Relaxed crystal structures

VWO4 (C2/m), relaxed in r2SCAN+U:
{"group": "C2/m", "cell": {"a": 9.379, "b": 5.847, "c": 4.697, "beta": 91.65}, "sites": [["W", "4g", 0, 0.2737, 0], ["V", "4i", 0.2383, 0, 0.5141], ["O", "8j", 0.1445, 0.2552, 0.2898], ["O", "4i", 0.3878, 0, 0.2177], ["O", "4i", 0.0937, 0, 0.8081]]}

Ra2VWO6 (Fm-3m), relaxed in r2SCAN+U:
{"group": "Fm-3m", "cell": {"a": 8.24}, "sites": [["Ra", "8c", 0.25, 0.25, 0.25], ["V", "4a", 0, 0, 0], ["W", "4b", 0.5, 0.5, 0.5], ["O", "24e", 0.2638, 0, 0]]}
